Relaxed surfaces of KNb3Ti6Sn2Pb3 (C2/m)

Miller indices refer to the conventional cell with roughly a = 9.7 Å, b = 6.1 Å, c = 21.8 Å, beta = 94.2°. A slab's termination, or an adsorbate's site, needn't be the most stable one. Unless it was free, the lattice is the bulk crystal's, which may come from another functional.

A (201) slab (10 K, 30 Nb, 30 Pb, 20 Sn and 60 Ti atoms), relaxed in r2SCAN+rVV10:
150
Lattice="6.1458 0 0 3.0729 22.6434 0 0 0 40.1087" pbc="T T F"
Pb 6.146 13.355 7.844
Nb 3.073 13.534 8.339
Pb 3.073 10.568 8.672
Sn 6.146 18.018 8.72
Ti 4.607 15.618 8.918
Ti 7.684 15.618 8.918
Nb 3.073 17.91 9.206
K 6.146 6.378 9.366
Sn 6.146 22.493 9.852
Ti 4.631 20.043 10.084
Ti 7.661 20.043 10.084
Pb 6.146 10.1 10.187
Ti 4.605 12.683 10.286
Ti 7.686 12.683 10.286
Nb 3.073 22.404 10.382
Pb 3.073 4.382 10.724
Ti 1.526 1.881 11.149
Ti 4.62 1.881 11.149
Nb 3.073 14.939 11.105
Sn 6.146 14.872 11.311
Ti 4.648 17.319 11.36
Ti 7.644 17.319 11.36
K 3.073 8.306 11.519
Pb 6.146 4.308 12.239
Nb 3.073 19.497 12.252
Pb 3.073 11.903 12.526
Sn 6.146 19.456 12.482
Ti 4.652 21.863 12.508
Ti 7.639 21.863 12.508
Nb 6.146 12.07 12.729
Nb 6.146 1.404 13.381
Pb 6.146 9.205 13.371
Pb 3.073 1.612 13.566
Ti 4.592 14.278 13.595
Ti 7.699 14.278 13.595
Sn 3.073 16.707 13.611
Nb 6.146 16.653 13.852
K 3.073 5.194 14.3
Ti 4.592 18.863 14.743
Ti 7.699 18.863 14.743
Sn 3.073 21.316 14.767
Ti 4.623 11.439 14.927
Ti 7.668 11.439 14.927
Pb 3.073 8.835 15.008
Nb 6.146 21.26 15.038
Pb 6.146 3.521 15.547
Nb 6.146 13.667 15.746
Ti 1.529 0.86 15.818
Ti 4.617 0.86 15.818
Sn 3.073 13.61 16.001
Ti 4.586 16.072 16.039
Ti 7.706 16.072 16.039
K 6.146 7.126 16.245
Nb 6.146 18.292 16.929
Pb 3.073 3.137 17.199
Pb 6.146 10.653 17.181
Sn 3.073 18.247 17.158
Ti 4.592 20.683 17.184
Ti 7.699 20.683 17.184
Nb 3.073 10.816 17.377
Nb 3.073 0.245 18.052
Pb 6.146 0.432 18.248
Pb 3.073 7.913 18.169
Ti 4.629 13.039 18.257
Ti 7.663 13.039 18.257
Sn 6.146 15.482 18.288
Nb 3.073 15.428 18.518
K 6.146 3.994 19.063
Ti 4.626 17.656 19.411
Ti 7.666 17.656 19.411
Sn 6.146 20.115 19.444
Ti 1.541 10.207 19.6
Ti 4.605 10.207 19.6
Pb 6.146 7.591 19.741
Nb 3.073 20.063 19.701
Pb 3.073 2.269 20.367
Nb 3.073 12.44 20.408
Ti 4.605 22.296 20.508
Ti 7.687 22.296 20.508
Sn 6.146 12.388 20.664
Ti 4.626 14.847 20.698
Ti 7.666 14.847 20.698
K 3.073 5.866 21.046
Nb 3.073 17.075 21.59
Sn 6.146 17.02 21.82
Pb 6.146 1.946 21.94
Pb 3.073 9.428 21.861
Ti 4.629 19.464 21.852
Ti 7.663 19.464 21.852
Nb 6.146 9.614 22.056
Nb 3.073 21.687 22.732
Pb 6.146 6.723 22.91
Ti 4.592 11.82 22.924
Ti 7.699 11.82 22.924
Pb 6.146 21.849 22.928
Sn 3.073 14.256 22.951
Nb 6.146 14.211 23.18
K 3.073 2.733 23.863
Ti 4.586 16.431 24.07
Ti 7.706 16.431 24.07
Sn 3.073 18.893 24.108
Ti 1.544 8.999 24.291
Ti 4.602 8.999 24.291
Nb 6.146 18.836 24.362
Pb 3.073 6.338 24.562
Pb 6.146 1.025 25.101
Nb 6.146 11.243 25.071
Ti 4.623 21.064 25.181
Ti 7.668 21.064 25.181
Sn 3.073 11.187 25.342
Ti 4.592 13.64 25.365
Ti 7.699 13.64 25.365
K 6.146 4.666 25.808
Nb 6.146 15.849 26.256
Pb 6.146 8.247 26.543
Sn 3.073 15.796 26.497
Ti 4.592 18.225 26.514
Ti 7.699 18.225 26.514
Pb 3.073 0.655 26.737
Nb 3.073 8.455 26.727
Nb 6.146 20.433 27.38
Ti 1.494 10.639 27.601
Ti 4.652 10.639 27.601
Sn 6.146 13.047 27.626
Pb 3.073 20.6 27.583
Pb 3.073 5.552 27.869
Nb 3.073 13.006 27.856
K 6.146 1.553 28.589
Ti 4.648 15.184 28.749
Ti 7.644 15.184 28.749
Sn 6.146 17.631 28.798
Ti 1.547 7.979 28.959
Ti 4.599 7.979 28.959
Nb 3.073 17.564 29.004
Pb 6.146 5.477 29.385
Nb 3.073 10.099 29.727
Ti 4.605 19.82 29.822
Ti 7.686 19.82 29.822
Pb 6.146 22.403 29.921
Ti 4.631 12.46 30.025
Ti 7.661 12.46 30.025
Sn 6.146 10.009 30.257
K 3.073 3.481 30.743
Nb 3.073 14.592 30.902
Ti 4.607 16.885 31.191
Ti 7.684 16.885 31.191
Sn 6.146 14.485 31.389
Pb 3.073 21.935 31.437
Nb 3.073 18.969 31.77
Pb 6.146 19.148 32.265

A (111) slab (6 K, 18 Nb, 18 Pb, 12 Sn and 36 Ti atoms), relaxed in r2SCAN+rVV10 with the first 52 atoms held:
90
Lattice="5.7281 0 0 2.3231 22.5958 0 0 0 33.0087" pbc="T T F"
K 3.557 7.959 12.197
Nb 4.192 21.562 12.463
Ti 7.177 21.546 12.552
Pb 3.021 11.527 12.792
Sn 5.905 18.991 12.906
Ti 3.102 18.976 12.956
Pb 6.288 6.269 13.543
Nb 1.822 3.538 13.647
Ti 4.78 3.565 13.709
Ti 5.578 16.297 13.837
Sn 2.774 16.264 13.889
Sn 3.546 1.002 14.107
Ti 0.742 0.969 14.159
Ti 1.539 13.7 14.287
Nb 4.498 13.728 14.349
Pb 5.76 10.996 14.453
Ti 5.541 20.885 15.04
Sn 2.738 20.871 15.091
Pb 3.299 5.739 15.204
Ti 7.194 18.315 15.444
Nb 4.451 18.299 15.533
K 2.762 9.306 15.799
Ti 3.125 2.896 16.226
Pb 6.025 3.07 16.288
Nb 6.636 15.62 16.258
Ti 3.911 15.623 16.372
Ti 4.84 0.31 16.637
Pb 2.725 12.863 16.721
Nb 2.115 0.312 16.751
Ti 5.626 13.037 16.783
K 5.989 6.627 17.209
Nb 6.623 20.23 17.475
Ti 3.88 20.213 17.565
Pb 5.452 10.194 17.805
Sn 2.608 17.658 17.918
Ti 5.533 17.644 17.969
Pb 2.991 4.936 18.556
Ti 1.483 2.232 18.721
Nb 4.253 2.205 18.66
Ti 2.281 14.964 18.849
Sn 5.205 14.931 18.902
Sn 2.572 22.265 19.12
Ti 5.496 22.232 19.172
Ti 3.97 12.368 19.3
Nb 6.929 12.395 19.362
Pb 2.463 9.664 19.465
Sn 5.169 19.538 20.103
Ti 2.244 19.552 20.052
Pb 5.73 4.406 20.216
Ti 3.897 16.982 20.457
Nb 6.882 16.966 20.546
K 5.193 7.973 20.812
Pb 6.274 13.083 7.918
Sn 6.049 17.744 8.792
Ti 3.167 17.775 8.871
Pb 3.341 12.553 9.232
Ti 4.809 15.221 9.317
Nb 2.122 15.296 9.42
Sn 6.034 22.278 10.016
Ti 3.153 22.236 10.083
Ti 4.778 19.74 10.409
Nb 2.087 19.703 10.548
K 6.081 10.8 10.731
Pb 3.619 4.275 11.078
Ti 0.757 4.17 11.344
Nb 4.215 17.026 11.254
Ti 7.204 17.025 11.326
Ti 2.407 1.674 11.598
Pb 6.018 14.264 11.706
Nb 5.474 1.653 11.778
Ti 3.196 14.388 11.795
Ti 5.555 1.545 21.214
Nb 3.277 14.279 21.231
Pb 2.733 1.669 21.302
Ti 6.343 14.259 21.41
Ti 2.266 11.763 21.665
Ti 3.87 21.503 21.682
Nb 6.859 21.503 21.755
Pb 5.131 11.658 21.931
K 2.67 5.133 22.278
Nb 3.259 18.826 22.461
Ti 6.296 18.788 22.6
Ti 2.192 16.293 22.926
Sn 5.04 16.251 22.993
Nb 0.901 0.637 23.589
Ti 3.941 0.711 23.692
Pb 5.41 3.379 23.777
Ti 2.179 20.753 24.138
Sn 5.025 20.785 24.217
Pb 2.477 2.85 25.091
